Relaxed structures from a DFT study of these cases, among others:
- tricarbonyl(2,3-dimethylbutadiene)ruthenium adsorbed on a full inhibitor layer of ethanol (bound by EtOH → C2H5O* + ½ H2; 5.7 per nm²) on bare Ru(0001)
- the reaction Ru(dmbd)(CO)3 → Ru(dmbd)(CO)2* + CO* (Ru(dmbd)(CO)3 = tricarbonyl(2,3-dimethylbutadiene)ruthenium) at a full inhibitor layer of ethanol (bound by EtOH → C2H5O* + ½ H2; 5.7 per nm²) on bare Ru(0001)
- the reaction Ru(dmbd)(CO)3 → C9H9O3Ru* + H* (by C-H scission; Ru(dmbd)(CO)3 = tricarbonyl(2,3-dimethylbutadiene)ruthenium) at a full inhibitor layer of ethanol (bound by EtOH → C2H5O* + ½ H2; 5.7 per nm²) on bare Ru(0001)
- the reaction [C2H5O]* + Ru(dmbd)(CO)3 → [C2H5O]Ru(dmbd)(CO)2* + CO (Ru(dmbd)(CO)3 = tricarbonyl(2,3-dimethylbutadiene)ruthenium) at a full inhibitor layer of ethanol (bound by EtOH → C2H5O* + ½ H2; 5.7 per nm²) on bare Ru(0001)
- tricarbonyl(2,3-dimethylbutadiene)ruthenium adsorbed on a full inhibitor layer of ethanol (bound by EtOH → C2H5O* + ½ H2; 5.7 per nm²), less one molecule per cell, on bare Ru(0001)
- the reaction [C2H5O]* + Ru(dmbd)(CO)3 → [C2H5O]Ru(dmbd)(CO)2* + CO (Ru(dmbd)(CO)3 = tricarbonyl(2,3-dimethylbutadiene)ruthenium) at a full inhibitor layer of ethanol (bound by EtOH → C2H5O* + ½ H2; 5.7 per nm²), less one molecule per cell, on bare Ru(0001)
- the reaction Ru(dmbd)(CO)3 → Ru(dmbd)(CO)2* + CO* (Ru(dmbd)(CO)3 = tricarbonyl(2,3-dimethylbutadiene)ruthenium) at a full inhibitor layer of ethanol (bound by EtOH → C2H5O* + ½ H2; 5.7 per nm²), less one molecule per cell, on bare Ru(0001)
- the reaction Ru(dmbd)(CO)3 → Ru(dmbd)(CO)3* (between the inhibitors; Ru(dmbd)(CO)3 = tricarbonyl(2,3-dimethylbutadiene)ruthenium) at a full inhibitor layer of ethanol (bound by EtOH → C2H5O* + ½ H2; 5.7 per nm²), less one molecule per cell, on bare Ru(0001)

They can include metastable forms and reference structures, such as a clean host or a free molecule. Learned potentials proposed many of the starting structures, and made any amorphous part.

A slab (C16H40O8Ru100), relaxed in r2SCAN+rVV10 with the first 50 atoms held:
164
Lattice="13.485 0 0 -6.7425 11.6784 0 0 0 25" pbc="T T F"
Ru 0 1.557 6
Ru 2.697 1.557 6
Ru 5.394 1.557 6
Ru 8.091 1.557 6
Ru 10.788 1.557 6
Ru -1.349 3.893 6
Ru 1.348 3.893 6
Ru 4.045 3.893 6
Ru 6.742 3.893 6
Ru 9.439 3.893 6
Ru -2.697 6.229 6
Ru 0 6.229 6
Ru 2.697 6.229 6
Ru 5.394 6.229 6
Ru 8.091 6.229 6
Ru -4.046 8.564 6
Ru -1.349 8.564 6
Ru 1.348 8.564 6
Ru 4.045 8.564 6
Ru 6.742 8.564 6
Ru -5.394 10.9 6
Ru -2.697 10.9 6
Ru 0 10.9 6
Ru 2.697 10.9 6
Ru 5.394 10.9 6
Ru 1.348 0.779 8.126
Ru 4.045 0.779 8.126
Ru 6.742 0.779 8.126
Ru 9.439 0.779 8.126
Ru 12.136 0.779 8.126
Ru 0 3.114 8.126
Ru 2.697 3.114 8.126
Ru 5.394 3.114 8.126
Ru 8.091 3.114 8.126
Ru 10.788 3.114 8.126
Ru -1.349 5.45 8.126
Ru 1.348 5.45 8.126
Ru 4.045 5.45 8.126
Ru 6.742 5.45 8.126
Ru 9.439 5.45 8.126
Ru -2.697 7.786 8.126
Ru 0 7.786 8.126
Ru 2.697 7.786 8.126
Ru 5.394 7.786 8.126
Ru 8.091 7.786 8.126
Ru -4.046 10.121 8.126
Ru -1.349 10.121 8.126
Ru 1.348 10.121 8.126
Ru 4.045 10.121 8.126
Ru 6.742 10.121 8.126
Ru 0.02 1.543 10.245
Ru 8.093 1.568 10.245
Ru -1.356 3.91 10.247
Ru 6.733 3.887 10.247
Ru 9.441 3.884 10.244
Ru 0.003 6.228 10.217
Ru 8.08 6.238 10.245
Ru 6.744 8.546 10.247
Ru -4.048 8.567 10.22
Ru 4.044 8.563 10.249
Ru -0.006 10.895 10.242
Ru 2.693 1.548 10.256
Ru 5.392 1.56 10.252
Ru 10.782 1.551 10.251
Ru 1.354 3.905 10.275
Ru 4.056 3.907 10.256
Ru -2.692 6.219 10.277
Ru 2.701 6.219 10.265
Ru 5.386 6.22 10.27
Ru -1.334 8.564 10.263
Ru 1.342 8.563 10.274
Ru -5.385 10.915 10.286
Ru -2.7 10.906 10.265
Ru 2.706 10.893 10.252
Ru 5.385 10.907 10.252
Ru 4.096 0.821 12.33
Ru 6.79 0.753 12.285
Ru 9.407 0.755 12.306
Ru 12.12 0.823 12.302
Ru -0.035 3.094 12.28
Ru 5.352 3.068 12.335
Ru 10.829 3.099 12.307
Ru 2.684 3.157 12.283
Ru 8.098 3.163 12.307
Ru 6.757 5.426 12.31
Ru 9.428 5.411 12.297
Ru -1.334 5.475 12.313
Ru 1.355 5.462 12.344
Ru 4.03 5.469 12.309
Ru -2.735 7.814 12.294
Ru -0.007 7.793 12.339
Ru 2.706 7.779 12.294
Ru 5.384 7.795 12.316
Ru 8.128 7.798 12.297
Ru -4.029 10.089 12.3
Ru -1.321 10.108 12.293
Ru 1.349 10.13 12.322
Ru 4.085 10.083 12.321
Ru 6.7 10.104 12.278
Ru 1.361 0.761 12.375
O -0.041 6.221 13.83
O 8.089 0.05 13.861
O -1.333 2.384 13.851
O 8.048 4.624 13.866
O -4.049 8.534 13.862
O 5.375 9.295 13.879
O 4.705 2.004 14.066
H 2.823 2.953 14.331
O 1.443 0.776 14.352
H -5.81 10.507 14.802
C 3.714 2.559 14.904
H 13.146 0.021 15.045
H 4.641 4.478 15.09
C -5.994 11.542 15.144
H 4.098 7.348 15.23
H -1.796 8.993 15.167
H 5.849 0.115 15.3
C 7.987 0.217 15.271
C -1.361 2.551 15.263
C 7.839 4.466 15.267
H 6.27 5.925 15.336
C -0.134 6.215 15.254
C -3.863 8.473 15.272
H 3.177 8.857 15.309
C 5.301 9.128 15.289
H 10.039 2.123 15.429
H 7.188 3.596 15.41
H -2.878 10.376 15.37
H 8.029 1.291 15.484
H 3.275 1.755 15.502
H -1.486 3.62 15.466
H -1.13 6.591 15.519
H -3.682 7.425 15.539
H 0.903 8.078 15.477
H -0.074 10.236 15.541
H 11.076 0.706 15.607
H -0.054 5.173 15.584
H 1.934 6.645 15.584
H 6.215 8.614 15.614
H -0.39 2.231 15.652
C 4.257 3.687 15.743
H 8.811 4.254 15.73
H 7.866 6.566 15.731
C 4.072 8.346 15.677
C -2.701 9.341 15.675
H 2.118 11.417 15.73
H -4.791 8.801 15.757
H 5.284 10.121 15.752
C -0.042 11.3 15.777
C 10.98 1.766 15.853
C 7.208 5.707 15.853
C 0.96 7.055 15.857
H 5.068 3.334 16.385
H 3.467 4.108 16.373
C -5.581 11.675 16.601
H -4.516 11.463 16.719
H 4.002 8.249 16.764
H -2.537 9.309 16.755
H 10.947 1.878 16.94
H 7.002 5.566 16.918
H 0.875 7.074 16.947
H -0.123 11.422 16.861
H 0.976 1.01 16.968
H -6.144 10.976 17.226

A slab (C25H50O11Ru101), relaxed in r2SCAN+rVV10 with the first 50 atoms held:
187
Lattice="13.485 0 0 -6.7425 11.6784 0 0 0 30" pbc="T T F"
Ru 0 1.557 6
Ru 2.697 1.557 6
Ru 5.394 1.557 6
Ru 8.091 1.557 6
Ru 10.788 1.557 6
Ru -1.349 3.893 6
Ru 1.348 3.893 6
Ru 4.045 3.893 6
Ru 6.742 3.893 6
Ru 9.439 3.893 6
Ru -2.697 6.229 6
Ru 0 6.229 6
Ru 2.697 6.229 6
Ru 5.394 6.229 6
Ru 8.091 6.229 6
Ru -4.046 8.564 6
Ru -1.349 8.564 6
Ru 1.348 8.564 6
Ru 4.045 8.564 6
Ru 6.742 8.564 6
Ru -5.394 10.9 6
Ru -2.697 10.9 6
Ru 0 10.9 6
Ru 2.697 10.9 6
Ru 5.394 10.9 6
Ru 1.348 0.779 8.126
Ru 4.045 0.779 8.126
Ru 6.742 0.779 8.126
Ru 9.439 0.779 8.126
Ru 12.136 0.779 8.126
Ru 0 3.114 8.126
Ru 2.697 3.114 8.126
Ru 5.394 3.114 8.126
Ru 8.091 3.114 8.126
Ru 10.788 3.114 8.126
Ru -1.349 5.45 8.126
Ru 1.348 5.45 8.126
Ru 4.045 5.45 8.126
Ru 6.742 5.45 8.126
Ru 9.439 5.45 8.126
Ru -2.697 7.786 8.126
Ru 0 7.786 8.126
Ru 2.697 7.786 8.126
Ru 5.394 7.786 8.126
Ru 8.091 7.786 8.126
Ru -4.046 10.121 8.126
Ru -1.349 10.121 8.126
Ru 1.348 10.121 8.126
Ru 4.045 10.121 8.126
Ru 6.742 10.121 8.126
Ru 0.019 1.543 10.236
Ru 5.399 1.552 10.235
Ru 10.771 1.552 10.24
Ru -1.354 3.904 10.233
Ru 9.436 3.892 10.243
Ru 0.005 6.221 10.226
Ru 8.103 6.239 10.235
Ru -4.052 8.56 10.227
Ru -1.337 8.554 10.241
Ru 4.041 8.566 10.244
Ru -2.703 10.905 10.234
Ru 2.708 10.89 10.244
Ru 2.68 1.542 10.258
Ru 8.081 1.552 10.267
Ru 1.363 3.903 10.264
Ru 4.063 3.902 10.274
Ru 6.732 3.871 10.253
Ru -2.699 6.218 10.256
Ru 2.72 6.214 10.279
Ru 5.397 6.225 10.267
Ru 1.345 8.569 10.272
Ru 6.738 8.566 10.252
Ru -5.392 10.91 10.271
Ru 0.008 10.908 10.286
Ru 5.388 10.89 10.263
Ru 4.091 0.785 12.258
Ru 9.382 0.766 12.293
Ru 12.127 0.812 12.276
Ru -0.046 3.084 12.262
Ru 2.69 3.122 12.302
Ru 5.418 3.099 12.294
Ru 10.835 3.093 12.289
Ru 8.133 3.196 12.318
Ru 9.407 5.426 12.3
Ru -1.338 5.471 12.289
Ru 1.321 5.481 12.312
Ru 6.771 5.458 12.31
Ru -2.733 7.833 12.272
Ru -0.001 7.761 12.311
Ru 2.695 7.822 12.286
Ru 5.401 7.831 12.311
Ru 8.065 7.794 12.277
Ru -4.023 10.052 12.301
Ru -1.354 10.063 12.278
Ru 1.372 10.122 12.329
Ru 6.749 10.083 12.283
Ru 1.36 0.731 12.367
Ru 4.078 10.115 12.374
Ru 6.701 0.787 12.465
Ru 3.994 5.44 12.467
H 5.431 6.268 13.291
O -0.118 6.19 13.845
O 8.17 0.012 13.855
O -1.295 2.374 13.857
O 5.102 1.112 14.017
O 8.49 4.527 13.975
O -2.95 9.083 13.97
O 1.367 0.671 14.343
H 3.465 2.892 14.268
H 1.667 3.235 14.275
O 4.172 10.352 14.337
C 3.384 5.605 14.469
H 10.305 4.062 14.823
H 3.192 6.64 14.752
H 4.937 8.504 14.836
C 2.602 3.246 14.876
H -4.515 8.154 14.95
H -5.358 10.348 14.857
H 6.531 11.104 14.861
H 3.545 0.222 15
H -1.701 10.975 14.996
C 4.632 0.306 15.11
C 9.248 4.106 15.113
H -2.93 7.406 15.149
C -3.448 8.37 15.111
H 3.199 8.692 15.06
C -5.89 11.284 15.101
C 4.164 9.226 15.164
C 8.352 0.185 15.267
C -1.025 2.54 15.251
O 6.546 3.1 15.294
C -0.341 6.191 15.258
H -0.693 8.296 15.313
H 9.425 0.27 15.433
H 0.02 2.26 15.406
H 8.929 3.092 15.366
C 2.852 4.63 15.363
H -1.383 5.898 15.439
H 7.862 1.123 15.541
H -1.143 3.603 15.49
H 2.459 2.472 15.625
H 0.984 7.822 15.569
C 5.857 3.935 15.676
H 0.313 5.434 15.702
H 11.614 0.641 15.781
C -0.048 7.56 15.799
H 1.611 9.791 15.769
H 0.008 10.527 15.825
H 10.514 2.006 16.003
H 9.242 6.062 16.013
C 1.063 10.692 16.036
C 11.549 1.684 16.094
C 9.062 5.026 16.297
C 5.99 6.723 16.291
O 6.806 7.531 16.342
Ru 4.738 5.267 16.429
C -3.248 9.117 16.408
H -3.735 10.088 16.381
C 4.956 0.873 16.475
H 2.746 7.152 16.512
H 6.025 0.997 16.635
H 4.476 1.842 16.63
H -2.19 9.264 16.627
C 4.395 9.624 16.611
C -5.734 11.585 16.586
C 2.596 4.974 16.739
H 8.055 4.957 16.707
H 5.384 10.065 16.73
H 2.038 0.198 16.806
H 0.357 0.721 16.9
H -0.19 7.605 16.882
H 3.651 10.357 16.93
H 11.834 1.756 17.148
H 9.77 4.752 17.086
H 1.178 10.863 17.11
H 4.578 0.183 17.235
C 2.943 6.306 17.156
H -3.691 8.539 17.224
H -5.973 10.703 17.186
H 4.328 8.754 17.267
H 2.326 2.985 17.588
H 0.885 4.003 17.585
C 1.975 4.009 17.71
C 5.202 4.709 18.162
H 2.837 6.523 18.214
H 2.183 4.32 18.734
O 5.459 4.369 19.23

A slab (C25H50O11Ru101), relaxed in r2SCAN+rVV10 with the first 50 atoms held:
187
Lattice="13.485 0 0 -6.7425 11.6784 0 0 0 30" pbc="T T F"
Ru 0 1.557 6
Ru 2.697 1.557 6
Ru 5.394 1.557 6
Ru 8.091 1.557 6
Ru 10.788 1.557 6
Ru -1.349 3.893 6
Ru 1.348 3.893 6
Ru 4.045 3.893 6
Ru 6.742 3.893 6
Ru 9.439 3.893 6
Ru -2.697 6.229 6
Ru 0 6.229 6
Ru 2.697 6.229 6
Ru 5.394 6.229 6
Ru 8.091 6.229 6
Ru -4.046 8.564 6
Ru -1.349 8.564 6
Ru 1.348 8.564 6
Ru 4.045 8.564 6
Ru 6.742 8.564 6
Ru -5.394 10.9 6
Ru -2.697 10.9 6
Ru 0 10.9 6
Ru 2.697 10.9 6
Ru 5.394 10.9 6
Ru 1.348 0.779 8.126
Ru 4.045 0.779 8.126
Ru 6.742 0.779 8.126
Ru 9.439 0.779 8.126
Ru 12.136 0.779 8.126
Ru 0 3.114 8.126
Ru 2.697 3.114 8.126
Ru 5.394 3.114 8.126
Ru 8.091 3.114 8.126
Ru 10.788 3.114 8.126
Ru -1.349 5.45 8.126
Ru 1.348 5.45 8.126
Ru 4.045 5.45 8.126
Ru 6.742 5.45 8.126
Ru 9.439 5.45 8.126
Ru -2.697 7.786 8.126
Ru 0 7.786 8.126
Ru 2.697 7.786 8.126
Ru 5.394 7.786 8.126
Ru 8.091 7.786 8.126
Ru -4.046 10.121 8.126
Ru -1.349 10.121 8.126
Ru 1.348 10.121 8.126
Ru 4.045 10.121 8.126
Ru 6.742 10.121 8.126
Ru 0.021 1.538 10.235
Ru 5.404 1.547 10.246
Ru 10.774 1.55 10.24
Ru -1.351 3.907 10.229
Ru 9.434 3.893 10.249
Ru 0.001 6.225 10.22
Ru 8.101 6.238 10.247
Ru -4.044 8.564 10.221
Ru -1.335 8.555 10.244
Ru 4.027 8.57 10.243
Ru -2.706 10.907 10.242
Ru 5.388 10.892 10.249
Ru 2.681 1.544 10.261
Ru 8.084 1.554 10.264
Ru 1.362 3.9 10.259
Ru 4.06 3.897 10.265
Ru 6.741 3.868 10.25
Ru -2.702 6.219 10.259
Ru 2.716 6.214 10.266
Ru 5.388 6.216 10.255
Ru 1.346 8.569 10.279
Ru 6.754 8.574 10.254
Ru -5.393 10.904 10.292
Ru 0.009 10.908 10.292
Ru 2.7 10.889 10.253
Ru 4.09 0.792 12.27
Ru 9.39 0.755 12.296
Ru 12.125 0.816 12.276
Ru -0.041 3.083 12.257
Ru 2.695 3.132 12.301
Ru 5.42 3.117 12.289
Ru 10.836 3.098 12.276
Ru 8.142 3.193 12.334
Ru 9.415 5.418 12.314
Ru -1.33 5.473 12.286
Ru 1.312 5.477 12.294
Ru 6.724 5.46 12.285
Ru -2.734 7.831 12.276
Ru 0.004 7.76 12.313
Ru 2.7 7.809 12.295
Ru 5.392 7.762 12.267
Ru 8.072 7.782 12.296
Ru -4.025 10.053 12.31
Ru -1.364 10.06 12.282
Ru 1.393 10.118 12.345
Ru 6.677 10.118 12.317
Ru 1.391 0.758 12.376
Ru 4.031 5.453 12.398
Ru 4.099 10.1 12.351
Ru 6.711 0.796 12.459
H 6.79 7.024 13.382
O -0.088 6.171 13.844
O -1.278 2.369 13.858
O 1.464 11.673 13.873
O 5.168 1.105 14.007
O 8.606 4.473 14.016
O -2.934 9.084 13.972
O 5.365 10.211 14.044
O 1.613 0.84 14.345
H 3.456 3.028 14.267
H 1.691 3.468 14.392
C 3.66 5.724 14.43
H 10.474 3.958 14.714
H 3.554 6.782 14.691
H 5.095 8.267 14.745
C 2.66 3.449 14.925
H -1.393 10.944 14.927
H 3.761 0.023 15.014
H -4.454 8.145 15.011
H -5.179 10.58 15.049
C 4.834 0.221 15.087
C 9.436 3.978 15.065
H -2.863 7.397 15.136
C -3.383 8.362 15.129
C 5.519 9.233 15.07
C -0.951 2.52 15.24
H 6.589 9.067 15.217
H 6.789 11.455 15.151
C 8.542 0.066 15.263
H 9.629 0.139 15.327
H 0.106 2.264 15.339
H 9.137 2.946 15.271
O 6.712 3.011 15.328
C -0.278 6.105 15.259
C -5.614 11.572 15.263
C 3.038 4.828 15.354
H -0.483 8.221 15.414
H -1.078 3.575 15.504
H -1.33 5.858 15.45
H 1.744 9.633 15.529
H 0.342 5.289 15.64
H 11.681 0.624 15.704
H 8.108 0.988 15.661
H 2.554 2.71 15.714
C 6.035 3.873 15.665
H 1.154 7.619 15.692
C 0.1 7.421 15.876
H 0.234 10.433 15.975
C 1.319 10.522 15.999
C 11.686 1.633 16.116
H 9.52 5.868 16.096
H 10.658 1.985 16.181
H 3.822 9.914 16.209
C 9.332 4.818 16.318
Ru 4.979 5.271 16.405
H 3.23 7.383 16.414
C -3.125 9.09 16.427
C 4.873 9.672 16.366
C 5.152 0.786 16.454
C 6.373 6.585 16.454
H -3.652 10.04 16.466
H 6.215 0.965 16.597
H 4.622 1.727 16.623
H -2.059 9.276 16.573
C 1.452 0.307 16.691
C 2.814 5.248 16.712
O 7.241 7.3 16.695
H 2.524 0.452 16.835
H 8.345 4.74 16.774
H 5.374 10.548 16.779
H 0.951 1.24 16.956
H 10.072 4.478 17.049
H -0.075 7.421 16.955
H 1.641 10.558 17.044
H 12.098 1.593 17.127
C 3.313 6.54 17.089
H 4.934 8.87 17.103
H 4.824 0.071 17.213
H -3.482 8.472 17.255
H -5.626 11.214 17.39
H 2.353 3.329 17.634
H 1.022 4.487 17.61
C 2.108 4.387 17.724
C 5.301 4.583 18.122
H 3.23 6.805 18.137
H 2.358 4.709 18.735
O 5.48 4.16 19.176

A slab (C16H40O8Ru100), relaxed in r2SCAN+rVV10 with the first 50 atoms held:
164
Lattice="13.485 0 0 -6.7425 11.6784 0 0 0 25" pbc="T T F"
Ru 0 1.557 6
Ru 2.697 1.557 6
Ru 5.394 1.557 6
Ru 8.091 1.557 6
Ru 10.788 1.557 6
Ru -1.349 3.893 6
Ru 1.348 3.893 6
Ru 4.045 3.893 6
Ru 6.742 3.893 6
Ru 9.439 3.893 6
Ru -2.697 6.229 6
Ru 0 6.229 6
Ru 2.697 6.229 6
Ru 5.394 6.229 6
Ru 8.091 6.229 6
Ru -4.046 8.564 6
Ru -1.349 8.564 6
Ru 1.348 8.564 6
Ru 4.045 8.564 6
Ru 6.742 8.564 6
Ru -5.394 10.9 6
Ru -2.697 10.9 6
Ru 0 10.9 6
Ru 2.697 10.9 6
Ru 5.394 10.9 6
Ru 1.348 0.779 8.126
Ru 4.045 0.779 8.126
Ru 6.742 0.779 8.126
Ru 9.439 0.779 8.126
Ru 12.136 0.779 8.126
Ru 0 3.114 8.126
Ru 2.697 3.114 8.126
Ru 5.394 3.114 8.126
Ru 8.091 3.114 8.126
Ru 10.788 3.114 8.126
Ru -1.349 5.45 8.126
Ru 1.348 5.45 8.126
Ru 4.045 5.45 8.126
Ru 6.742 5.45 8.126
Ru 9.439 5.45 8.126
Ru -2.697 7.786 8.126
Ru 0 7.786 8.126
Ru 2.697 7.786 8.126
Ru 5.394 7.786 8.126
Ru 8.091 7.786 8.126
Ru -4.046 10.121 8.126
Ru -1.349 10.121 8.126
Ru 1.348 10.121 8.126
Ru 4.045 10.121 8.126
Ru 6.742 10.121 8.126
Ru 0.025 1.543 10.248
Ru 8.092 1.567 10.244
Ru 10.78 1.554 10.243
Ru -1.35 3.913 10.246
Ru 6.738 3.887 10.242
Ru 9.439 3.89 10.242
Ru 0.002 6.23 10.22
Ru 8.091 6.239 10.245
Ru -4.055 8.56 10.24
Ru -1.336 8.561 10.248
Ru 6.753 8.566 10.247
Ru 2.707 10.885 10.249
Ru 2.69 1.54 10.259
Ru 5.394 1.558 10.251
Ru 1.358 3.902 10.272
Ru 4.061 3.905 10.253
Ru -2.695 6.216 10.277
Ru 2.704 6.221 10.26
Ru 5.388 6.219 10.267
Ru 1.345 8.566 10.268
Ru 4.038 8.57 10.251
Ru -5.392 10.909 10.294
Ru -2.701 10.909 10.253
Ru -0.008 10.891 10.261
Ru 5.392 10.892 10.256
Ru 4.092 0.843 12.329
Ru 6.795 0.759 12.288
Ru 9.409 0.765 12.298
Ru 12.12 0.823 12.277
Ru -0.031 3.105 12.284
Ru 5.366 3.069 12.327
Ru 10.834 3.098 12.295
Ru 2.688 3.151 12.28
Ru 8.112 3.156 12.305
Ru 6.768 5.434 12.316
Ru 9.417 5.435 12.308
Ru -1.327 5.481 12.314
Ru 1.357 5.464 12.333
Ru 4.024 5.471 12.308
Ru 5.395 7.725 12.283
Ru -2.735 7.835 12.291
Ru 0.02 7.774 12.318
Ru 2.725 7.789 12.292
Ru 8.066 7.786 12.289
Ru -4.008 10.082 12.305
Ru -1.359 10.087 12.304
Ru 1.364 10.135 12.324
Ru 4.108 10.086 12.344
Ru 6.689 10.089 12.329
Ru 1.36 0.769 12.394
O -1.356 2.42 13.847
O 0.011 6.22 13.835
O 8.094 0.035 13.853
O 8.094 4.622 13.86
O -2.855 9.18 13.926
O 5.374 10.098 14.043
O 4.748 1.999 14.051
O 1.451 0.926 14.357
H 2.941 3.042 14.395
H 5.366 8.057 14.528
C 3.82 2.595 14.936
H -4.487 8.646 15.044
C 5.367 9.065 15.009
H 4.885 4.448 15.109
H 13.198 0.16 15.163
C -1.505 2.675 15.238
C -3.406 8.789 15.184
H -5.653 10.756 15.193
C 0.8 0.135 15.312
C 7.945 0.129 15.265
H 9.931 2.075 15.278
C 8.071 4.54 15.282
C 0.072 6.201 15.262
H 3.25 9.158 15.289
H -0.936 11.675 15.251
H -1.722 3.744 15.361
H 2.165 6.67 15.368
H 1.098 8.08 15.401
H -0.108 10.112 15.373
H 7.948 1.192 15.532
H 3.373 1.807 15.548
H 6.579 6.066 15.523
H -2.978 7.818 15.463
H 11.071 0.769 15.62
H 7.41 3.711 15.557
H 9.087 4.302 15.62
H 0.193 5.157 15.572
H -0.891 6.569 15.636
H 8.245 6.658 15.584
H 6.302 9.124 15.584
H -0.548 2.458 15.718
C -0.084 11.156 15.698
H 2.075 11.331 15.727
C 10.863 1.828 15.793
C 4.467 3.676 15.765
C 1.216 7.052 15.753
H -3.341 10.824 15.822
C 7.587 5.839 15.88
C 4.156 9.185 15.903
C -3.136 9.836 16.237
H 5.272 3.259 16.376
H 3.73 4.14 16.425
H 4.179 10.13 16.453
H 4.118 8.361 16.62
H -2.099 9.807 16.566
C 1.136 0.606 16.72
H 1.25 7.055 16.846
H -0.18 11.191 16.787
H 2.198 0.494 16.942
H 0.883 1.66 16.853
H 10.734 1.998 16.865
H 7.571 5.775 16.971
H -3.782 9.68 17.104
H 0.572 0.023 17.453

A slab (C25H50O11Ru101), relaxed in r2SCAN+rVV10 with the first 50 atoms held:
187
Lattice="13.485 0 0 -6.7425 11.6784 0 0 0 30" pbc="T T F"
Ru 0 1.557 6
Ru 2.697 1.557 6
Ru 5.394 1.557 6
Ru 8.091 1.557 6
Ru 10.788 1.557 6
Ru -1.349 3.893 6
Ru 1.348 3.893 6
Ru 4.045 3.893 6
Ru 6.742 3.893 6
Ru 9.439 3.893 6
Ru -2.697 6.229 6
Ru 0 6.229 6
Ru 2.697 6.229 6
Ru 5.394 6.229 6
Ru 8.091 6.229 6
Ru -4.046 8.564 6
Ru -1.349 8.564 6
Ru 1.348 8.564 6
Ru 4.045 8.564 6
Ru 6.742 8.564 6
Ru -5.394 10.9 6
Ru -2.697 10.9 6
Ru 0 10.9 6
Ru 2.697 10.9 6
Ru 5.394 10.9 6
Ru 1.348 0.779 8.126
Ru 4.045 0.779 8.126
Ru 6.742 0.779 8.126
Ru 9.439 0.779 8.126
Ru 12.136 0.779 8.126
Ru 0 3.114 8.126
Ru 2.697 3.114 8.126
Ru 5.394 3.114 8.126
Ru 8.091 3.114 8.126
Ru 10.788 3.114 8.126
Ru -1.349 5.45 8.126
Ru 1.348 5.45 8.126
Ru 4.045 5.45 8.126
Ru 6.742 5.45 8.126
Ru 9.439 5.45 8.126
Ru -2.697 7.786 8.126
Ru 0 7.786 8.126
Ru 2.697 7.786 8.126
Ru 5.394 7.786 8.126
Ru 8.091 7.786 8.126
Ru -4.046 10.121 8.126
Ru -1.349 10.121 8.126
Ru 1.348 10.121 8.126
Ru 4.045 10.121 8.126
Ru 6.742 10.121 8.126
Ru 0.008 1.552 10.247
Ru 5.399 1.57 10.246
Ru 10.79 1.565 10.185
Ru -1.367 3.901 10.249
Ru 4.034 3.881 10.231
Ru 6.728 3.88 10.24
Ru -0.001 6.23 10.243
Ru 5.382 6.223 10.234
Ru 8.097 6.219 10.218
Ru -4.044 8.566 10.243
Ru -1.34 8.556 10.247
Ru 1.357 8.561 10.224
Ru -2.717 10.9 10.227
Ru 5.39 10.903 10.249
Ru 8.098 1.533 10.272
Ru 2.679 1.567 10.262
Ru 1.375 3.887 10.254
Ru 9.446 3.901 10.256
Ru -2.703 6.228 10.277
Ru 2.695 6.241 10.286
Ru 4.017 8.564 10.276
Ru 6.739 8.563 10.252
Ru -5.382 10.907 10.27
Ru 0.039 10.896 10.265
Ru 2.694 10.892 10.277
Ru 8.079 7.768 12.248
Ru 4.097 0.748 12.27
Ru 1.358 0.839 12.305
Ru 12.095 0.821 12.252
Ru 5.405 3.123 12.292
Ru 8.049 3.101 12.266
Ru 10.765 3.092 12.301
Ru -0.018 3.173 12.266
Ru -1.338 5.429 12.291
Ru 4.044 5.365 12.274
Ru 6.8 5.438 12.264
Ru 9.381 5.438 12.323
Ru 1.285 5.456 12.301
Ru 5.411 7.72 12.28
Ru -0.042 7.785 12.307
Ru -2.724 7.857 12.304
Ru -4.027 10.06 12.329
Ru 4.11 10.13 12.337
Ru 6.741 10.131 12.284
Ru -1.36 10.158 12.251
Ru 6.742 0.756 12.395
Ru 9.445 0.811 12.411
Ru 2.701 3.065 12.508
Ru 2.76 7.747 12.55
Ru 1.369 10.104 12.59
O 5.308 0.036 13.848
O 10.888 1.594 13.845
C 8.291 0.001 13.872
O -0.08 4.703 13.89
O 3.865 4.114 13.976
O 7.96 5.696 13.983
C 0.969 8.754 14.044
O -3.218 9.004 14.039
O 1.629 1.955 14.06
H 6.37 9.568 14.064
C 3.908 7.634 14.162
H 6.084 11.377 14.306
O 5.063 7.321 14.449
O -0.129 8.239 14.367
O 4.414 10.229 14.442
C 5.784 10.37 14.658
H 8.42 8.404 14.796
H 8.119 3.834 14.87
H 2.377 0.263 14.975
H 6.557 4.634 15.042
H 2.65 5.444 14.966
O 8.318 0.112 15.072
C 7.637 4.805 15.054
H -2.381 5.357 15.064
H -3.717 7.313 15.101
C -3.992 8.37 15.056
Ru 2.699 8.897 15.099
C 2.252 1.333 15.184
H 5.093 2.212 15.243
C 3.222 4.537 15.189
C 5.371 0.079 15.269
C 11.025 1.498 15.267
H 3.251 1.753 15.315
C -0.38 4.621 15.282
H 10.756 0.478 15.544
H 12.086 1.662 15.486
H -0.659 3.586 15.503
H 2.507 3.764 15.471
H -1.215 6.606 15.486
H 6.749 1.707 15.563
H 10.318 3.501 15.577
H -0.604 11.049 15.573
H -2.334 11.407 15.65
C -1.493 5.568 15.669
C 5.705 1.471 15.76
H 0.534 4.841 15.843
H 9.111 2.233 15.883
H 0.748 7.008 15.875
H -6.051 10.577 15.939
C 10.161 2.502 15.983
C 6.414 10.203 16.032
H 4.867 5.62 16.078
H 0.418 1.166 16.31
C 4.208 4.785 16.311
C 1.632 7.457 16.3
H 6.476 9.162 16.346
C 1.434 1.537 16.443
C 8.056 5.38 16.387
H 9.135 5.538 16.435
C -3.752 9.025 16.399
H -3.998 10.088 16.372
H 4.812 3.901 16.513
H -0.599 9.041 16.473
H 7.554 6.337 16.553
H 1.375 2.592 16.719
H -1.746 5.443 16.727
H 2.336 6.744 16.708
H -2.705 8.924 16.687
H 5.52 1.55 16.836
H 5.905 10.798 16.794
C 3.827 8.617 16.937
C 1.457 8.725 16.95
H 10.416 2.517 17.047
H 4.766 9.131 17
H 7.772 4.697 17.192
H 3.656 5.023 17.226
H 3.889 7.568 17.198
H -4.37 8.549 17.166
H 1.89 0.991 17.274
C 0.111 9.279 17.263
C 2.669 9.392 17.256
H 0.125 10.355 17.43
H 2.014 11.446 17.436
H 3.734 11.184 17.723
C 2.741 10.758 17.865
H -0.249 8.8 18.181
H 2.565 10.695 18.945
